Relaxed structures from a DFT study of interstitial H in amorphous In-Ga-Zn oxide (In:Ga:Zn = 4:2:3)

They can include metastable forms and reference structures, such as a clean host or a free molecule. Learned potentials proposed many of the starting structures, and made any amorphous part.

A periodic cell (Ga16HIn32O96Zn24, charge -1), relaxed in r2SCAN:
169
Lattice="12.9333 0 0 0 12.9333 0 0 0 12.9333" pbc="T T T"
In 5.178 7.74 0.04
Zn 3.65 1.913 0.127
Zn 2.903 4.755 0.264
O 2.05 0.729 0.521
Zn 9.921 1.188 0.546
Ga 11.32 8.224 0.47
O 0.201 8.612 0.644
O 5.185 0.803 0.733
Zn 8.835 10.694 0.686
O 1.365 5.771 0.777
Ga 6.908 1.411 0.863
In 11.682 11.481 1.029
O 6.977 3.193 1.124
O 8.853 5.615 1.308
O 9.758 12.325 1.322
Zn 5.471 4.361 1.399
Zn 1.836 7.556 1.394
O 6.564 8.263 1.447
O 3.72 3.43 1.513
In 3.48 10.24 1.457
O 0.194 2.558 1.568
O 3.68 8.137 1.647
O 11.738 4.969 1.833
O 9.851 2.544 1.988
O 10.508 7.734 2.031
Zn 1.102 0.87 2.237
Ga 11.568 3.137 2.243
Zn 7.538 6.831 2.265
Ga 10.335 5.985 2.431
O 5.246 10.841 2.41
Zn 5.247 12.777 2.359
O 7.221 0.589 2.548
Zn 0.583 5.38 2.543
O 8.236 10.447 2.496
O 12.601 12.632 2.475
In 8.22 3.869 2.654
O 11.425 10.2 2.747
O 6.556 5.276 2.813
Ga 6.646 9.474 2.815
Zn 0.223 9.096 2.876
O 1.981 10.159 2.912
Ga 8.417 12.225 3.103
O 0.958 7.232 3.182
In 3.179 3.36 3.53
In 9.845 9.019 3.622
Zn 4.088 7.977 3.724
O 7.965 8.076 3.721
O 1.977 1.642 3.762
O 9.601 5.218 3.936
O 11.668 2.738 4.031
O 1.382 4.382 3.996
O 3.8 6.003 3.965
O 5.128 3.237 4.117
O 9.873 12.713 4.123
O 4.828 0.244 4.212
In 12.017 11.735 4.272
Zn 6.287 1.648 4.358
O 8.064 2.724 4.445
O 5.627 9.15 4.4
In 9.953 1.793 4.559
Zn 0.498 2.684 4.687
In 5.558 5.147 4.669
O 10.976 7.469 4.77
O 12.848 9.739 4.813
O 7.486 11.802 4.785
In 1.943 6.335 4.963
In 1.931 10.187 5.062
In 5.522 11.257 5.058
O 1.034 12.254 5.222
In 2.892 0.423 5.257
O 2.963 8.298 5.338
Ga 10.275 5.944 5.546
Zn 7.044 8.045 5.467
O 9.689 9.785 5.525
O 3.544 11.344 5.696
O 6.643 6.232 5.919
Ga 12.136 8.425 5.854
O 3.284 2.306 6.07
In 9.255 11.712 6.139
O 0.546 7.242 6.227
O 11.331 12.336 6.176
O 6.317 1.846 6.353
O 11.517 4.893 6.409
O 0.155 1.997 6.531
Zn 7.971 2.934 6.536
O 9.802 2.168 6.62
O 2.009 4.942 6.719
Ga 4.785 2.61 7.1
Zn 1.709 3.001 7.142
O 9.391 6.675 7.067
In 0.18 12.813 7.125
O 7.237 8.824 7.236
O 4.777 4.462 7.298
Zn 2.82 8.356 7.306
O 1.656 10.014 7.33
O 5.582 11.447 7.325
In 11.496 3.073 7.525
In 9.479 8.876 7.517
O 11.639 8.95 7.522
Zn 6.457 0.253 7.579
In 0.157 5.828 7.649
O 8.302 12.81 7.584
O 2.283 0.202 7.656
Zn 6.476 5.54 7.697
In 3.302 11.305 7.886
O 7.618 4.035 8.026
H 9.437 10.68 7.98
Ga 5.968 9.794 8.103
Ga 3.262 5.099 8.169
Zn 9.5 1.064 8.363
O 2.363 6.865 8.411
O 4.148 9.408 8.434
O 4.973 1.338 8.524
O 0.16 3.975 8.648
Ga 9.919 5.786 8.63
O 2.7 3.148 8.817
In 0.148 9.751 8.797
O 11.576 6.467 8.949
O 12.737 11.798 8.921
O 10.11 3.946 8.952
O 11.217 1.509 9.172
O 5.842 6.554 9.184
In 2.901 1.148 9.464
O 9.237 8.53 9.642
O 8.163 1.707 9.809
Ga 8.136 3.75 9.817
O 6.409 9.632 9.877
O 8.611 5.875 9.964
In 7.37 7.705 9.965
O 3.135 11.719 10.046
O 3.321 5.306 10.097
In 1.419 4.158 10.327
Ga 2.383 7.117 10.291
O 1.657 8.979 10.252
In 5.901 1.623 10.419
Zn 12.011 7.31 10.545
In 11.98 12.894 10.52
O 6.37 3.66 10.613
O 11.956 9.265 10.583
O 9.943 12.152 10.592
O 1.044 0.961 10.714
In 10.888 3.017 10.726
In 3.655 9.757 10.727
O 6.661 12.504 10.659
In 9.96 10.052 10.823
Ga 8.408 0.174 10.933
In 5.304 5.438 10.882
O 0.824 6.276 10.878
O 4.029 1.301 11.212
O 3.852 7.729 11.292
Ga 6.472 10.779 11.338
O 9.136 3.785 11.523
O 12.54 3.886 11.603
In 2.022 12.338 11.848
O 6.954 6.815 11.877
Zn 0.594 9.662 11.91
O 8.138 10.406 11.927
O 11.389 1.39 12.122
O 2.252 3.333 12.056
In 8.898 5.758 12.129
O 12.839 11.628 12.152
O 11.032 6.742 12.262
O 5.115 10.009 12.311
In 0.546 2.147 12.523
O 8.194 0.954 12.581
Zn 12.723 5.56 12.587
O 2.443 10.437 12.592
O 4.698 5.569 12.93
O 10.553 9.829 12.925

A periodic cell (Ga16HIn32O96Zn24, charge -1), relaxed in HSE06:
169
Lattice="12.9333 0 0 0 12.9333 0 0 0 12.9333" pbc="T T T"
In 5.171 7.747 0.017
Zn 3.654 1.896 0.115
Zn 2.912 4.753 0.241
O 2.045 0.729 0.501
Zn 9.934 1.196 0.525
Ga 11.313 8.216 0.48
O 0.194 8.608 0.646
Zn 8.862 10.769 0.689
O 5.185 0.809 0.753
O 1.367 5.756 0.779
Ga 6.909 1.394 0.877
In 11.715 11.45 1.036
O 6.98 3.172 1.144
O 8.856 5.616 1.302
O 9.858 12.339 1.266
Zn 5.485 4.36 1.368
Zn 1.826 7.543 1.388
O 6.531 8.248 1.445
O 0.155 2.51 1.545
O 3.728 3.438 1.501
In 3.442 10.223 1.476
O 3.666 8.136 1.622
O 11.742 4.956 1.872
O 9.845 2.571 1.954
O 10.513 7.72 2.041
Zn 1.099 0.862 2.225
Ga 11.558 3.127 2.245
Zn 7.535 6.835 2.257
O 5.22 10.832 2.343
Ga 10.332 5.974 2.43
Zn 5.24 12.758 2.365
O 8.2 10.49 2.481
O 12.682 12.534 2.489
O 7.204 0.574 2.568
Zn 0.587 5.385 2.551
In 8.228 3.863 2.65
O 6.565 5.265 2.803
Ga 6.623 9.491 2.778
O 11.422 10.178 2.765
Zn 0.229 9.084 2.908
O 2 10.122 2.96
O 0.972 7.223 3.191
Ga 8.336 12.207 3.205
In 3.165 3.345 3.494
In 9.846 9.007 3.628
Zn 4.056 8.007 3.725
O 7.957 8.104 3.698
O 1.985 1.634 3.757
O 9.593 5.228 3.938
O 11.661 2.677 4.016
O 1.398 4.372 3.993
O 3.792 6.038 3.968
O 5.086 3.254 4.139
O 9.841 12.709 4.124
O 4.823 0.22 4.226
In 12.027 11.714 4.275
Zn 6.259 1.669 4.367
O 8.074 2.718 4.433
O 5.611 9.184 4.369
In 9.945 1.774 4.581
In 5.54 5.167 4.628
Zn 0.493 2.676 4.682
O 10.972 7.474 4.782
O 12.857 9.74 4.838
O 7.462 11.776 4.848
In 1.95 6.336 4.974
In 1.929 10.186 5.103
In 5.504 11.248 5.101
O 1.045 12.253 5.247
In 2.891 0.415 5.257
Zn 7.02 8.056 5.442
O 2.955 8.304 5.366
Ga 10.275 5.947 5.546
O 9.704 9.789 5.519
O 3.534 11.349 5.728
O 6.581 6.25 5.902
Ga 12.135 8.422 5.864
O 3.279 2.266 6.101
O 11.344 12.353 6.148
O 0.53 7.218 6.216
In 9.283 11.699 6.166
O 6.316 1.859 6.355
O 11.505 4.885 6.407
O 0.156 2.003 6.535
Zn 7.973 2.937 6.537
O 9.81 2.183 6.62
O 2.01 4.944 6.723
Ga 4.78 2.602 7.109
O 9.394 6.677 7.066
In 0.182 12.825 7.125
Zn 1.715 2.996 7.156
O 7.238 8.859 7.191
O 4.769 4.444 7.335
Zn 2.844 8.371 7.337
O 5.575 11.45 7.336
O 1.663 10.014 7.363
In 11.5 3.076 7.529
In 9.474 8.879 7.513
O 11.637 8.956 7.525
Zn 6.467 0.249 7.568
In 0.148 5.815 7.633
O 8.318 12.832 7.561
O 2.27 0.195 7.705
Zn 6.464 5.538 7.681
In 3.295 11.315 7.917
O 7.644 4.059 8.023
H 9.441 10.685 7.966
Ga 5.984 9.801 8.106
Ga 3.255 5.093 8.176
Zn 9.498 1.082 8.373
O 2.38 6.863 8.411
O 4.98 1.337 8.525
O 4.165 9.437 8.468
O 0.162 3.985 8.642
Ga 9.926 5.785 8.623
O 2.683 3.144 8.838
In 0.132 9.769 8.8
O 11.583 6.465 8.933
O 12.711 11.808 8.906
O 10.122 3.949 8.952
O 11.225 1.522 9.168
O 5.878 6.558 9.194
In 2.906 1.154 9.488
O 9.243 8.554 9.635
O 8.166 1.709 9.824
Ga 8.145 3.761 9.813
O 6.498 9.633 9.846
O 8.644 5.889 9.974
In 7.398 7.699 9.981
O 3.327 5.307 10.097
O 3.12 11.72 10.078
In 1.415 4.167 10.32
Ga 2.381 7.117 10.283
O 1.644 8.983 10.252
In 5.92 1.635 10.395
Zn 11.995 7.31 10.533
In 11.973 12.902 10.511
O 6.384 3.668 10.602
O 11.946 9.267 10.572
O 9.945 12.154 10.572
O 6.662 12.511 10.648
O 1.044 0.949 10.722
In 10.893 3.024 10.716
In 3.626 9.763 10.746
In 9.958 10.059 10.836
Ga 8.405 0.162 10.945
In 5.314 5.434 10.861
O 0.826 6.275 10.867
O 4.063 1.347 11.195
O 3.828 7.736 11.294
Ga 6.49 10.774 11.304
O 9.149 3.796 11.509
O 12.541 3.886 11.587
O 6.975 6.816 11.876
Zn 0.58 9.648 11.906
O 8.152 10.466 11.932
In 1.986 12.323 11.854
O 2.233 3.337 12.043
O 11.397 1.404 12.085
In 8.903 5.75 12.13
O 12.835 11.617 12.143
O 5.134 9.982 12.245
O 11.038 6.738 12.267
In 0.544 2.151 12.505
O 8.187 0.934 12.593
Zn 12.74 5.561 12.567
O 2.446 10.445 12.612
O 4.713 5.571 12.9
O 10.554 9.813 12.925

A periodic cell (Ga16HIn32O96Zn24, charge +1), relaxed in r2SCAN:
169
Lattice="12.9333 0 0 0 12.9333 0 0 0 12.9333" pbc="T T T"
In 5.158 7.74 0.029
O 10.544 9.804 0.012
Zn 3.572 1.944 0.155
Zn 2.89 4.768 0.244
O 2.015 0.722 0.534
Ga 11.363 8.209 0.467
O 5.202 0.915 0.639
Zn 9.911 1.215 0.554
O 0.217 8.677 0.661
Zn 8.801 10.594 0.672
Ga 6.914 1.543 0.83
O 1.362 5.786 0.756
In 11.647 11.495 0.978
O 6.988 3.319 1.092
O 8.845 5.686 1.303
O 9.675 12.318 1.265
Zn 5.444 4.429 1.416
Zn 1.822 7.563 1.392
O 6.556 8.298 1.442
In 3.447 10.258 1.409
O 0.2 2.583 1.542
O 3.713 3.462 1.517
O 3.664 8.154 1.637
O 11.733 4.965 1.768
O 9.825 2.566 2.034
O 10.648 7.742 2.097
Zn 1.087 0.894 2.235
Ga 11.574 3.148 2.211
Zn 7.522 6.893 2.298
O 5.216 10.92 2.328
Zn 5.252 12.861 2.288
Ga 10.351 5.989 2.386
O 12.529 12.703 2.396
O 7.212 0.68 2.485
Zn 0.579 5.366 2.51
O 8.216 10.479 2.497
In 8.173 3.951 2.67
Ga 6.573 9.575 2.74
O 6.529 5.344 2.848
Zn 0.189 9.101 2.829
O 11.335 10.281 2.769
O 1.932 10.185 2.859
Ga 8.45 12.317 2.929
O 0.914 7.219 3.173
In 3.169 3.37 3.52
In 9.834 9.047 3.601
Zn 4.057 7.968 3.672
O 1.959 1.654 3.77
O 8 8.126 3.759
O 9.634 5.234 3.911
O 3.792 5.987 3.945
O 11.679 2.8 4.008
O 1.366 4.383 3.976
O 9.85 12.871 4.035
O 5.11 3.23 4.139
O 4.808 0.266 4.163
In 12.03 11.803 4.191
O 5.595 9.206 4.33
Zn 6.261 1.651 4.409
In 9.896 1.976 4.449
O 7.992 2.831 4.489
Zn 0.49 2.701 4.693
In 5.525 5.131 4.708
O 7.449 11.93 4.671
O 12.8 9.709 4.762
In 1.933 6.314 4.926
O 10.795 7.594 4.96
In 1.897 10.175 5.001
In 5.501 11.308 5.032
In 2.868 0.414 5.239
O 0.986 12.244 5.173
O 2.922 8.287 5.271
Zn 6.908 8.058 5.395
Ga 10.26 5.908 5.551
O 3.507 11.335 5.646
O 9.671 10.021 5.657
O 6.583 6.269 5.94
Ga 12.198 8.397 5.868
In 9.126 12.105 5.941
H 10.581 10.235 5.973
O 3.303 2.245 6.125
O 11.272 12.156 6.131
O 0.54 7.196 6.232
O 6.35 1.769 6.437
O 11.512 4.842 6.369
O 0.114 1.948 6.512
O 9.744 2.004 6.593
Zn 7.965 2.902 6.624
O 2.024 4.891 6.683
Zn 1.69 2.955 7.13
O 9.312 6.522 7.096
O 7.27 8.934 7.096
In 0.116 12.756 7.086
Ga 4.793 2.546 7.17
Zn 2.783 8.305 7.242
O 4.817 4.411 7.313
O 1.577 9.954 7.277
O 5.574 11.444 7.276
In 9.401 8.638 7.415
O 11.493 9.128 7.409
In 11.457 3.015 7.503
O 2.212 0.13 7.594
In 0.183 5.748 7.632
Zn 6.487 0.194 7.698
Zn 6.511 5.531 7.699
In 3.258 11.233 7.82
O 8.329 12.52 7.754
O 7.631 4.017 8.134
Ga 3.277 5.058 8.138
Ga 5.96 9.786 8.053
O 4.143 9.342 8.284
Zn 9.514 0.906 8.405
O 2.366 6.815 8.371
O 4.952 1.264 8.599
O 0.16 3.913 8.623
Ga 9.973 5.754 8.687
O 2.703 3.097 8.805
O 11.611 6.59 8.822
In 0.098 9.723 8.783
O 10.163 3.947 8.932
O 12.639 11.763 8.883
O 11.193 1.475 9.162
O 5.987 6.508 9.233
In 2.803 1.079 9.375
O 8.997 9.026 9.385
O 8.125 1.583 9.744
Ga 7.958 3.473 9.873
O 6.222 9.614 9.875
O 3.114 11.63 9.942
In 7.399 7.798 10.041
O 3.346 5.27 10.061
O 8.945 6.325 10.099
O 1.629 8.941 10.214
In 1.43 4.117 10.307
Ga 2.38 7.084 10.25
Zn 12.041 7.233 10.534
In 11.973 12.877 10.522
In 5.682 1.445 10.588
O 11.924 9.207 10.564
O 9.914 12.15 10.63
O 0.994 0.935 10.686
In 10.854 3.012 10.705
O 6.22 3.477 10.677
In 3.662 9.716 10.668
O 0.836 6.214 10.838
In 9.992 10.058 10.842
O 6.633 12.459 10.778
In 5.309 5.407 10.881
Ga 8.38 0.162 10.976
O 3.775 1.05 11.246
O 3.845 7.704 11.247
O 9.036 3.823 11.4
Ga 6.448 10.706 11.371
O 12.525 3.86 11.572
In 2.124 12.386 11.806
O 6.933 6.807 11.886
Zn 0.613 9.691 11.882
O 8.109 10.235 11.915
O 11.346 1.404 12.12
O 2.255 3.312 12.055
In 8.886 5.781 12.127
O 12.812 11.62 12.127
O 11.087 6.732 12.281
O 5.078 9.965 12.339
O 8.2 1.075 12.549
In 0.522 2.122 12.502
O 2.442 10.464 12.527
Zn 12.723 5.512 12.587
O 4.678 5.584 12.916

A periodic cell (Ga16HIn32O96Zn24, charge +1), relaxed in HSE06:
169
Lattice="12.9333 0 0 0 12.9333 0 0 0 12.9333" pbc="T T T"
In 5.153 7.751 0.003
O 10.545 9.798 0.011
Zn 3.555 1.939 0.158
Zn 2.893 4.767 0.229
O 2 0.727 0.529
Zn 9.909 1.212 0.548
Ga 11.363 8.207 0.473
O 5.204 0.937 0.63
O 0.212 8.687 0.671
Zn 8.812 10.613 0.669
Ga 6.92 1.537 0.825
O 1.359 5.774 0.758
In 11.645 11.475 0.998
O 6.998 3.308 1.103
O 8.848 5.687 1.29
O 9.699 12.318 1.279
Zn 5.459 4.429 1.386
Zn 1.813 7.552 1.383
O 6.516 8.286 1.45
In 3.393 10.253 1.422
O 0.154 2.541 1.525
O 3.719 3.475 1.512
O 3.649 8.168 1.611
O 11.734 4.955 1.797
O 9.816 2.574 2.027
O 10.648 7.731 2.096
Zn 1.071 0.887 2.233
Ga 11.559 3.145 2.22
O 5.176 10.927 2.246
Zn 7.522 6.902 2.294
Zn 5.263 12.86 2.281
Ga 10.346 5.982 2.381
O 12.566 12.63 2.416
O 7.207 0.656 2.464
Zn 0.576 5.376 2.518
O 8.179 10.485 2.476
In 8.179 3.947 2.668
Ga 6.525 9.617 2.687
O 6.54 5.334 2.835
O 11.32 10.264 2.797
Zn 0.198 9.093 2.852
O 1.936 10.177 2.896
Ga 8.443 12.309 2.937
O 0.931 7.216 3.178
In 3.156 3.358 3.494
In 9.838 9.022 3.61
Zn 4.043 8.002 3.668
O 1.964 1.649 3.77
O 8.027 8.101 3.761
O 9.636 5.237 3.911
O 3.793 6.03 3.939
O 11.669 2.765 4.006
O 1.385 4.382 3.975
O 9.829 12.879 4.044
O 4.814 0.258 4.168
O 5.068 3.254 4.171
In 12.046 11.777 4.207
O 5.602 9.248 4.298
Zn 6.23 1.679 4.437
In 9.886 1.97 4.464
O 7.99 2.825 4.477
Zn 0.484 2.702 4.691
In 5.516 5.159 4.665
O 7.45 11.91 4.673
O 12.819 9.71 4.78
In 1.949 6.32 4.928
O 10.819 7.591 4.959
In 1.906 10.182 5.032
In 5.51 11.32 5.063
In 2.869 0.411 5.241
O 0.997 12.244 5.194
O 2.925 8.302 5.286
Zn 6.915 8.068 5.375
Ga 10.275 5.912 5.547
O 9.686 10.008 5.668
O 3.514 11.348 5.667
O 6.514 6.288 5.938
Ga 12.21 8.394 5.876
In 9.132 12.076 5.927
H 10.591 10.214 5.988
O 11.279 12.163 6.117
O 3.302 2.205 6.164
O 0.547 7.184 6.221
O 11.523 4.843 6.359
O 6.347 1.783 6.459
O 0.12 1.955 6.519
O 9.759 2.041 6.593
Zn 7.969 2.901 6.641
O 2.038 4.899 6.686
Zn 1.698 2.963 7.147
O 9.334 6.529 7.096
O 7.285 8.943 7.076
In 0.113 12.768 7.086
Ga 4.784 2.535 7.201
Zn 2.803 8.317 7.261
O 1.585 9.954 7.3
O 5.591 11.443 7.275
O 4.81 4.387 7.368
In 9.408 8.636 7.424
O 11.5 9.127 7.407
In 11.474 3.029 7.506
O 2.196 0.113 7.628
In 0.183 5.748 7.616
Zn 6.499 0.194 7.706
Zn 6.495 5.515 7.689
O 8.35 12.541 7.719
In 3.254 11.236 7.839
Ga 5.977 9.785 8.044
Ga 3.272 5.061 8.149
O 7.65 4.026 8.154
O 4.159 9.367 8.3
Zn 9.535 0.92 8.388
O 2.385 6.818 8.376
O 4.949 1.25 8.618
O 0.185 3.929 8.607
Ga 9.99 5.759 8.692
O 2.692 3.084 8.833
O 11.63 6.592 8.811
In 0.089 9.744 8.784
O 10.206 3.962 8.927
O 12.622 11.775 8.873
O 11.21 1.486 9.159
O 6.021 6.481 9.254
In 2.78 1.076 9.382
O 9.025 9.008 9.39
O 8.156 1.579 9.738
O 6.302 9.602 9.84
Ga 7.929 3.449 9.883
In 7.422 7.781 10.041
O 3.096 11.619 9.955
O 3.345 5.268 10.066
O 8.988 6.346 10.115
Ga 2.372 7.085 10.247
O 1.607 8.945 10.218
In 1.425 4.122 10.305
Zn 12.034 7.244 10.526
In 11.965 12.881 10.521
In 5.645 1.42 10.603
O 11.913 9.222 10.554
O 9.914 12.151 10.614
O 0.981 0.922 10.698
In 10.844 3.011 10.694
O 6.2 3.442 10.689
In 3.621 9.721 10.688
O 0.837 6.21 10.834
In 9.989 10.068 10.84
O 6.63 12.467 10.762
In 5.309 5.388 10.869
Ga 8.38 0.161 10.966
O 3.747 1.037 11.244
O 3.818 7.715 11.248
Ga 6.459 10.698 11.327
O 9.029 3.834 11.376
O 12.518 3.852 11.554
In 2.111 12.395 11.811
O 6.948 6.811 11.883
Zn 0.589 9.705 11.884
O 8.121 10.289 11.906
O 11.335 1.414 12.1
O 2.233 3.313 12.051
In 8.882 5.777 12.122
O 12.791 11.625 12.139
O 11.106 6.736 12.287
O 5.09 9.945 12.271
O 8.198 1.057 12.545
In 0.507 2.125 12.491
O 2.438 10.488 12.538
Zn 12.732 5.509 12.568
O 4.687 5.588 12.889

A periodic cell (Ga16HIn32O96Zn24, charge +1), relaxed in r2SCAN:
169
Lattice="12.9333 0 0 0 12.9333 0 0 0 12.9333" pbc="T T T"
In 5.172 7.733 0.016
O 10.555 9.798 0.011
Zn 3.562 1.935 0.182
Zn 2.89 4.778 0.227
O 1.987 0.739 0.547
Ga 11.358 8.208 0.507
O 5.229 0.905 0.581
Zn 9.9 1.2 0.567
O 0.217 8.674 0.678
Zn 8.811 10.576 0.688
Ga 6.942 1.534 0.795
O 1.365 5.781 0.786
In 11.649 11.482 1.007
O 7.008 3.304 1.079
O 8.834 5.653 1.297
O 9.681 12.307 1.268
Zn 5.469 4.415 1.378
Zn 1.829 7.572 1.394
O 6.564 8.281 1.421
In 3.488 10.245 1.401
O 0.163 2.588 1.544
O 3.727 3.469 1.492
O 3.678 8.138 1.634
O 11.709 4.971 1.798
O 9.809 2.544 2.038
O 10.573 7.748 2.097
Ga 11.543 3.15 2.233
Zn 5.31 12.829 2.236
Zn 1.052 0.915 2.259
Zn 7.502 6.849 2.273
O 5.248 10.896 2.35
O 7.233 0.659 2.438
Ga 10.316 5.995 2.405
O 12.535 12.677 2.43
Zn 0.532 5.421 2.532
O 8.223 10.468 2.511
In 8.179 3.915 2.685
O 6.519 5.297 2.842
Zn 0.203 9.131 2.843
Ga 6.611 9.515 2.768
O 11.351 10.245 2.769
O 1.978 10.181 2.862
Ga 8.445 12.3 2.951
O 0.92 7.258 3.179
In 3.154 3.477 3.48
O 1.966 1.739 3.746
Zn 4.068 7.967 3.667
O 7.946 8.089 3.719
In 9.805 9.042 3.658
O 9.617 5.23 3.931
O 11.653 2.762 4.02
O 1.339 4.442 3.985
O 3.78 5.974 3.95
O 4.822 0.264 4.104
O 9.871 12.791 4.06
O 5.058 3.213 4.188
In 12 11.761 4.225
Zn 6.249 1.642 4.433
O 5.597 9.195 4.352
In 9.896 1.891 4.501
O 7.989 2.775 4.491
Zn 0.479 2.771 4.679
In 5.526 5.117 4.709
O 7.429 11.997 4.677
O 12.84 9.763 4.778
In 1.92 6.37 4.935
O 10.876 7.566 4.909
In 1.933 10.205 4.998
In 5.508 11.301 5.01
In 2.914 0.452 5.127
O 1.026 12.293 5.111
O 2.951 8.313 5.278
Zn 6.94 8.046 5.413
Ga 10.296 5.924 5.552
O 9.481 9.866 5.579
O 3.521 11.39 5.666
O 6.635 6.225 5.917
Ga 12.158 8.484 5.876
In 9.162 11.859 5.934
O 3.303 2.167 6.21
O 11.302 12.255 6.191
O 11.584 4.882 6.343
O 0.556 7.303 6.259
O 6.353 1.763 6.467
O 0.136 2.03 6.495
O 9.77 2.103 6.616
Zn 7.959 2.919 6.618
O 2.064 4.931 6.672
In 0.178 12.868 6.977
Zn 1.721 2.999 7.132
O 9.375 6.568 7.1
Ga 4.8 2.521 7.22
Zn 2.789 8.326 7.244
O 7.194 8.812 7.183
O 4.831 4.391 7.333
In 9.401 8.723 7.339
O 1.59 9.998 7.302
O 5.59 11.432 7.283
In 11.485 3.084 7.505
O 11.517 9.163 7.459
In 0.221 5.799 7.614
O 2.12 0.107 7.706
Zn 6.538 0.17 7.683
Zn 6.531 5.525 7.682
O 8.389 12.508 7.705
In 3.277 11.272 7.834
Ga 3.302 5.076 8.145
Ga 5.934 9.772 8.072
O 7.641 4.011 8.152
Zn 9.543 0.944 8.311
O 4.118 9.362 8.314
H 11.549 11.503 8.322
O 2.379 6.833 8.385
O 4.947 1.223 8.636
O 0.205 3.958 8.605
Ga 10.031 5.832 8.701
O 2.717 3.117 8.826
O 11.689 6.639 8.845
In 0.162 9.547 8.784
O 12.389 11.683 8.784
O 10.225 4.023 8.929
O 11.212 1.484 9.161
O 6.018 6.479 9.229
O 8.988 9.098 9.33
In 2.782 1.111 9.403
O 8.183 1.567 9.701
Ga 7.913 3.43 9.876
O 6.194 9.602 9.904
In 7.424 7.808 9.983
O 3.088 11.623 9.962
O 3.369 5.285 10.068
O 9.046 6.435 10.133
O 1.645 8.927 10.234
In 1.427 4.146 10.311
Ga 2.411 7.076 10.27
In 5.642 1.383 10.642
Zn 12.059 7.214 10.594
O 11.953 9.206 10.579
O 9.93 12.116 10.614
In 11.924 12.922 10.591
O 0.952 0.899 10.682
In 10.829 3.04 10.694
O 6.19 3.417 10.689
In 3.679 9.728 10.673
O 6.651 12.441 10.766
Ga 8.402 0.155 10.93
In 5.34 5.388 10.876
O 0.871 6.219 10.884
In 9.996 10.015 10.851
O 3.722 1.03 11.276
O 3.863 7.722 11.254
O 9.002 3.848 11.366
Ga 6.461 10.693 11.39
O 12.513 3.871 11.566
In 2.113 12.384 11.832
O 6.94 6.802 11.851
Zn 0.609 9.688 11.906
O 8.12 10.218 11.928
O 2.242 3.315 12.049
O 11.322 1.439 12.128
In 8.885 5.8 12.125
O 12.797 11.628 12.124
O 11.109 6.726 12.317
O 5.073 9.992 12.365
O 8.22 1.071 12.504
In 0.51 2.14 12.507
O 2.431 10.458 12.543
Zn 12.723 5.495 12.626
O 4.687 5.576 12.899
